Relaxed crystal structures

TlNbS2 (P-6m2), relaxed in r2SCAN+rVV10:
{"group": "P-6m2", "cell": {"a": 3.385, "c": 8.199}, "sites": [["Tl", "1a", 0, 0, 0], ["Nb", "1b", 0, 0, 0.5], ["S", "2h", "1/3", "2/3", 0.3109]]}

SnNbS2 (P63/mmc), relaxed in r2SCAN+rVV10:
{"group": "P6_3/mmc", "cell": {"a": 3.33, "c": 17.402}, "sites": [["Sn", "2a", 0, 0, 0], ["Nb", "2c", "1/3", "2/3", 0.25], ["S", "4e", 0, 0, 0.1606]]}

Nb2CS2 (P-3m1), relaxed in r2SCAN+rVV10:
{"group": "P-3m1", "cell": {"a": 3.279, "c": 8.641}, "sites": [["C", "1a", 0, 0, 0], ["Nb", "2d", "1/3", "2/3", 0.1379], ["S", "2d", "2/3", "1/3", 0.3253]]}

TaNbS4 (P-3m1), relaxed in r2SCAN+rVV10:
{"group": "P-3m1", "cell": {"a": 3.37, "c": 11.873}, "sites": [["Nb", "1a", 0, 0, 0], ["Ta", "1b", 0, 0, 0.5], ["S", "2d", "1/3", "2/3", 0.129], ["S", "2d", "1/3", "2/3", 0.6278]]}

In2NbS2 (R3m), relaxed in r2SCAN+rVV10:
{"group": "R3m", "cell": {"a": 3.309, "c": 34.533}, "sites": [["Nb", "3a", 0, 0, 0.3333], ["S", "3a", 0, 0, 0.0452], ["S", "3a", 0, 0, 0.9547], ["In", "3a", 0, 0, 0.1235], ["In", "3a", 0, 0, 0.8765]]}

Cd2NbS2 (R3m), relaxed in r2SCAN+rVV10:
{"group": "R3m", "cell": {"a": 3.346, "c": 31.077}, "sites": [["Nb", "3a", 0, 0, 0.3333], ["S", "3a", 0, 0, 0.0496], ["S", "3a", 0, 0, 0.9503], ["Cd", "3a", 0, 0, 0.1319], ["Cd", "3a", 0, 0, 0.868]]}

InNbS2 (P-6m2), relaxed in r2SCAN+rVV10:
{"group": "P-6m2", "cell": {"a": 3.304, "c": 8.638}, "sites": [["In", "1c", "1/3", "2/3", 0], ["Nb", "1b", 0, 0, 0.5], ["S", "2h", "1/3", "2/3", 0.319]]}

HgNbS2 (Pmc21), relaxed in r2SCAN+rVV10:
{"group": "Pmc2_1", "cell": {"a": 8.962, "b": 3.341, "c": 5.726}, "sites": [["Hg", "2a", 0, -0.0074, 0.25], ["Nb", "2b", 0.5, 0.2475, 0.4789], ["S", "4c", 0.3266, 0.2533, -0.1867]]}

Sn2NbS2 (R3m), relaxed in LDA:
{"group": "R3m", "cell": {"a": 3.291, "c": 33.624}, "sites": [["Nb", "3a", 0, 0, 0.3333], ["S", "3a", 0, 0, 0.0456], ["S", "3a", 0, 0, 0.9543], ["Sn", "3a", 0, 0, 0.1248], ["Sn", "3a", 0, 0, 0.8747]]}

Nb2NS2 (P-3m1), relaxed in LDA:
{"group": "P-3m1", "cell": {"a": 3.244, "c": 8.315}, "sites": [["N", "1a", 0, 0, 0], ["Nb", "2d", "1/3", "2/3", 0.1356], ["S", "2d", "2/3", "1/3", 0.3277]]}

Ga2NbS2 (R3m), relaxed in LDA:
{"group": "R3m", "cell": {"a": 3.203, "c": 31.07}, "sites": [["Nb", "3a", 0, 0, 0.3333], ["S", "3a", 0, 0, 0.0507], ["S", "3a", 0, 0, 0.9492], ["Ga", "3a", 0, 0, 0.132], ["Ga", "3a", 0, 0, 0.8698]]}

In2NbS2 (R3m), relaxed in LDA:
{"group": "R3m", "cell": {"a": 3.259, "c": 33.911}, "sites": [["Nb", "3a", 0, 0, 0.3333], ["S", "3a", 0, 0, 0.0457], ["S", "3a", 0, 0, 0.9542], ["In", "3a", 0, 0, 0.1247], ["In", "3a", 0, 0, 0.8754]]}

NbPS (Immm), relaxed in r2SCAN+rVV10:
{"group": "Immm", "cell": {"a": 3.478, "b": 11.886, "c": 4.71}, "sites": [["Nb", "4h", 0, 0.1228, 0.5], ["P", "4j", 0.5, 0, 0.2372], ["S", "4g", 0, 0.2133, 0]]}

TaNbS4 (P-6m2), relaxed in LDA:
{"group": "P-6m2", "cell": {"a": 3.273, "c": 11.481}, "sites": [["Nb", "1a", 0, 0, 0], ["Ta", "1b", 0, 0, 0.5], ["S", "2h", "1/3", "2/3", 0.1354], ["S", "2i", "2/3", "1/3", 0.3649]]}

PbNbS2 (P63/mmc), relaxed in r2SCAN+rVV10:
{"group": "P6_3/mmc", "cell": {"a": 3.361, "c": 17.727}, "sites": [["Pb", "2a", 0, 0, 0], ["Nb", "2c", "1/3", "2/3", 0.25], ["S", "4e", 0, 0, 0.163]]}
